Relaxed surfaces of RhSn2 (I4/mcm)

Miller indices refer to the conventional cell with roughly a = 6.4 Å, c = 5.7 Å. A slab's termination, or an adsorbate's site, needn't be the most stable one. Unless it was free, the lattice is the bulk crystal's, which may come from another functional.

A (110) slab (4 Rh and 8 Sn atoms), relaxed in RPBE with the first 6 atoms held:
12
Lattice="5.4623 0 0 -2.3783 4.9174 0 0 0 22.0902" pbc="T T F"
Sn -0.418 3.688 5.951
Rh 0.771 1.229 6.896
Rh 2.313 3.688 6.896
Sn 3.502 1.229 7.289
Sn 0.857 2.888 9.043
Sn -1.693 4.488 9.043
Sn 3.502 1.23 10.551
Rh 0.771 1.23 11.257
Rh 2.314 3.688 11.257
Sn -0.416 3.692 12.245
Sn 4.832 0.396 13.629
Sn 2.173 2.063 13.629

A (110) slab (6 Rh and 12 Sn atoms), relaxed in r2SCAN with the first 6 atoms held:
18
Lattice="5.3717 0 0 -2.3368 4.8367 0 0 0 26.5135" pbc="T T F"
Sn -0.41 3.628 11.72
Rh 0.759 1.209 12.518
Rh 2.276 3.628 12.518
Sn 3.445 1.209 13.316
Sn 0.841 2.843 14.793
Sn -1.661 4.413 14.793
Sn 3.445 1.209 7.252
Rh 0.759 1.209 8.178
Rh 2.276 3.628 8.178
Sn -0.41 3.628 8.601
Sn 4.692 0.426 10.29
Sn 2.197 1.992 10.29
Sn 3.445 1.209 16.374
Rh 0.759 1.209 17.004
Rh 2.276 3.628 17.004
Sn -0.41 3.628 17.977
Sn 4.777 0.373 19.382
Sn 2.112 2.045 19.382

A (110) slab (12 Rh and 24 Sn atoms), relaxed in r2SCAN:
36
Lattice="5.3717 0 0 -0.698 9.6734 0 0 0 27.9904" pbc="T T F"
Sn 4.159 9.358 7.248
Sn 1.364 7.614 7.279
Sn 1.977 1.292 8.568
Sn 4.225 5.984 8.62
Rh 4.635 1.205 9.516
Rh 1.565 6.057 9.531
Rh 3.108 3.633 9.637
Rh 0.05 8.46 9.599
Sn 0.422 3.623 10.063
Sn 2.741 8.481 10.167
Sn 0.688 0.455 11.734
Sn 0.13 6.811 11.737
Sn 3.174 1.992 11.75
Sn 3.017 5.254 11.754
Sn 0.424 3.614 13.098
Sn 2.734 8.476 13.169
Rh 4.612 1.21 13.959
Rh 3.097 3.627 14.032
Rh 1.581 6.047 13.959
Rh 0.058 8.463 14.031
Sn 4.277 6.034 14.822
Sn 1.912 1.223 14.893
Sn 4.535 2.845 16.24
Sn 3.993 9.256 16.237
Sn 1.648 4.381 16.257
Sn 1.509 7.699 16.253
Sn 4.27 6.029 17.824
Sn 1.915 1.214 17.927
Rh 4.6 1.204 18.354
Rh 1.589 6.051 18.392
Rh 3.074 3.631 18.474
Rh 0.074 8.453 18.46
Sn 0.36 3.545 19.422
Sn 2.785 8.526 19.37
Sn 2.851 5.152 20.743
Sn 0.275 6.896 20.711

A (101) slab (8 Rh and 16 Sn atoms), relaxed in r2SCAN:
24
Lattice="5.3717 0 0 -1.5174 5.1529 0 0 0 30.0375" pbc="T T F"
Sn 3.352 3.116 7.217
Rh 0.64 3.468 7.71
Sn 0.966 0.783 7.762
Sn 3.69 0.009 9.19
Rh 2.274 2.309 9.763
Sn -0.421 3.003 10.067
Sn 1.103 0.443 11.414
Rh 3.807 1.148 11.818
Sn 2.359 3.557 12.187
Sn -0.137 2.806 13.587
Rh 5.318 0.024 13.937
Sn 2.624 0.743 14.315
Sn 2.627 3.365 15.722
Rh -0.068 4.084 16.1
Sn 0.015 1.303 16.45
Sn 2.891 0.552 17.85
Rh 1.443 2.96 18.22
Sn 4.147 3.666 18.624
Sn 0.3 1.106 19.971
Rh 2.976 1.8 20.275
Sn 1.56 4.1 20.848
Rh 4.61 0.641 22.328
Sn 4.284 3.326 22.275
Sn 1.898 0.992 22.82

A (211) slab (10 Rh and 20 Sn atoms), relaxed in r2SCAN:
30
Lattice="5.3717 0 0 -0.8194 8.5639 0 0 0 25.9042" pbc="T T F"
Sn 0.55 1.107 7.269
Rh 2.443 5.534 7.517
Sn 3.453 3.057 7.738
Sn -0.253 5.84 7.693
Sn 2.368 8.096 8.164
Rh 0.794 3.485 8.593
Rh 4.597 1.4 9.741
Sn 2.216 5.331 10.081
Sn -0.38 7.503 10.192
Sn 1.92 1.76 10.361
Sn 4.693 3.987 10.793
Rh 2.297 7.917 11.016
Rh 0.758 5.9 12.352
Sn 4.535 1.206 12.537
Sn 1.895 3.351 12.918
Sn 3.477 6.319 12.986
Sn 0.837 8.465 13.368
Rh 4.614 3.771 13.552
Rh 3.074 1.753 14.888
Sn 0.678 5.683 15.111
Sn 3.452 7.91 15.543
Sn 0.38 2.167 15.713
Sn 3.156 4.339 15.823
Rh 0.774 8.27 16.163
Rh 4.578 6.185 17.311
Sn 3.004 1.574 17.74
Sn 0.253 3.83 18.211
Sn 1.919 6.613 18.166
Rh 2.929 4.136 18.388
Sn -0.55 8.563 18.635

A (100) slab (10 Rh and 20 Sn atoms), relaxed in r2SCAN:
30
Lattice="5.71 0 0 0 6.4349 0 0 0 29.2984" pbc="T T F"
Sn 2.855 1.8 7.162
Sn 0 4.635 7.162
Rh 1.427 0 8.455
Rh 4.282 0 8.455
Sn 0 2.211 9.062
Sn 2.855 4.223 9.062
Sn 2.855 1.108 10.446
Sn 0 5.327 10.446
Rh 1.427 3.217 11.438
Rh 4.282 3.217 11.438
Sn 0 1.055 12.452
Sn 2.855 5.38 12.452
Sn 2.855 2.166 13.617
Sn 0 4.269 13.617
Rh 1.427 0 14.649
Rh 4.282 0 14.649
Sn 0 2.166 15.681
Sn 2.855 4.269 15.681
Sn 2.855 1.055 16.846
Sn 0 5.38 16.846
Rh 1.427 3.217 17.86
Rh 4.282 3.217 17.86
Sn 0 1.108 18.853
Sn 2.855 5.327 18.853
Sn 2.855 2.211 20.236
Sn 0 4.223 20.236
Rh 1.427 0 20.843
Rh 4.282 0 20.843
Sn 0 1.8 22.136
Sn 2.855 4.635 22.136

A (312) slab (14 Rh and 28 Sn atoms), relaxed in r2SCAN:
42
Lattice="5.3717 0 0 0.698 13.2812 0 0 0 25.9394" pbc="T T F"
Rh 3.974 10.86 7.512
Sn 1.305 11.17 7.637
Sn 3.617 0.179 7.779
Sn 2.126 6.393 8.133
Sn 4.983 8.464 8.19
Rh 2.3 8.989 8.935
Rh 4.685 2.287 9.055
Sn 1.981 2.698 9.237
Sn 4.683 4.968 9.264
Sn 1.237 13.267 9.828
Sn 3.739 11.077 10.068
Rh 0.734 7.113 10.441
Rh 3.151 0.471 10.609
Sn 3.433 7.588 10.981
Sn 0.836 9.864 11.015
Sn 1.912 4.762 11.432
Sn 4.56 2.627 11.664
Rh 4.596 5.337 12.1
Rh 2.255 12.043 12.186
Sn 1.677 1.522 12.707
Sn 5.001 12.572 12.771
Sn 0.66 7.426 13.233
Sn 3.406 9.657 13.169
Rh 3.112 3.611 13.84
Rh 0.78 10.186 13.754
Sn 3.149 6.321 14.276
Sn 0.425 4.186 14.508
Sn 2.199 12.365 14.925
Sn 4.275 1.36 14.959
Rh 4.557 8.477 15.331
Rh 1.603 1.835 15.498
Sn 4.667 11.152 15.872
Sn 1.798 8.962 16.111
Sn 3.026 3.98 16.675
Sn 0.356 6.25 16.702
Rh 3.023 6.661 16.884
Rh 0.735 13.241 17.005
Sn 2.726 0.484 17.749
Sn 0.21 2.555 17.806
Sn 4.092 8.769 18.161
Sn 1.73 11.059 18.302
Rh 4.432 11.37 18.428

A (332) slab (16 Rh and 32 Sn atoms), relaxed in r2SCAN:
48
Lattice="9.1003 0 0 0 9.6986 0 0 0 23.7863" pbc="T T F"
Sn 6.825 5.023 7.241
Sn 5.157 8.364 7.218
Sn 8.494 8.364 7.218
Sn 6.825 1.77 7.285
Rh 4.722 3.477 7.518
Rh 8.928 3.477 7.518
Sn 2.275 9.045 8.233
Sn 2.275 2.53 8.258
Sn 0.777 5.766 8.48
Sn 3.773 5.766 8.48
Rh 0.008 0.923 8.642
Rh 4.542 0.923 8.642
Sn 6.825 6.454 9.812
Rh 4.562 8.047 9.93
Rh 9.089 8.047 9.93
Sn 6.825 9.644 9.877
Sn 5.374 3.229 10.001
Sn 8.276 3.229 10.001
Sn 2.275 3.859 11.039
Sn 0.824 0.668 11.188
Sn 3.726 0.668 11.188
Rh 0.008 5.554 11.226
Rh 4.542 5.554 11.226
Sn 2.275 7.186 11.201
Sn 6.825 1.353 12.585
Rh 4.558 2.985 12.56
Rh 9.093 2.985 12.56
Sn 5.374 7.871 12.598
Sn 8.276 7.871 12.598
Sn 6.825 4.68 12.747
Sn 0.824 5.31 13.785
Sn 3.726 5.31 13.785
Rh 0.012 0.492 13.856
Rh 4.539 0.492 13.856
Sn 2.275 8.593 13.909
Sn 2.275 2.085 13.975
Rh 4.558 7.616 15.145
Rh 9.092 7.616 15.145
Sn 5.328 2.773 15.306
Sn 8.323 2.773 15.306
Sn 6.825 6.008 15.529
Sn 6.825 9.192 15.553
Rh 0.172 5.062 16.268
Rh 4.378 5.062 16.268
Sn 2.275 3.516 16.545
Sn 2.275 6.768 16.501
Sn 0.607 0.175 16.568
Sn 3.943 0.175 16.568

A (321) slab (12 Rh and 24 Sn atoms), relaxed in r2SCAN with the first 15 atoms held:
36
Lattice="5.3717 0 0 2.2154 12.9196 0 0 0 24.4112" pbc="T T F"
Sn 1.927 0.752 10.323
Rh 5.311 11.127 10.427
Sn 2.193 4.27 10.577
Sn 4.696 2.801 11.13
Rh 3.794 8.864 11.279
Sn 4.962 6.319 11.384
Sn 6.479 9.145 12.026
Rh 2.276 6.6 12.131
Sn 6.746 12.663 12.28
Sn 3.876 11.194 12.833
Rh 0.759 4.337 12.983
Sn 1.927 1.792 13.087
Sn 3.445 4.618 13.73
Rh 4.613 2.073 13.834
Sn 3.711 8.136 13.984
Sn 0.429 0.508 7.143
Sn 5.358 11.874 7.712
Sn 3.43 2.466 7.918
Rh 2.42 4.973 8.154
Sn 5.084 5.178 8.489
Rh 0.785 2.684 8.814
Sn 5.195 8.892 8.811
Sn 2.409 7.358 9.334
Sn 2.608 10.868 9.612
Rh 4.567 0.516 9.692
Sn 6.188 6.698 14.428
Rh 5.329 12.708 14.581
Sn 6.459 10.264 14.95
Rh 3.784 10.414 15.371
Sn 0.475 0.031 15.505
Sn 0.623 3.591 15.75
Sn 3.259 1.941 16.24
Rh 2.216 8.184 16.208
Sn 3.285 5.739 16.589
Rh 5.941 5.972 16.878
Sn 4.896 8.497 17.062
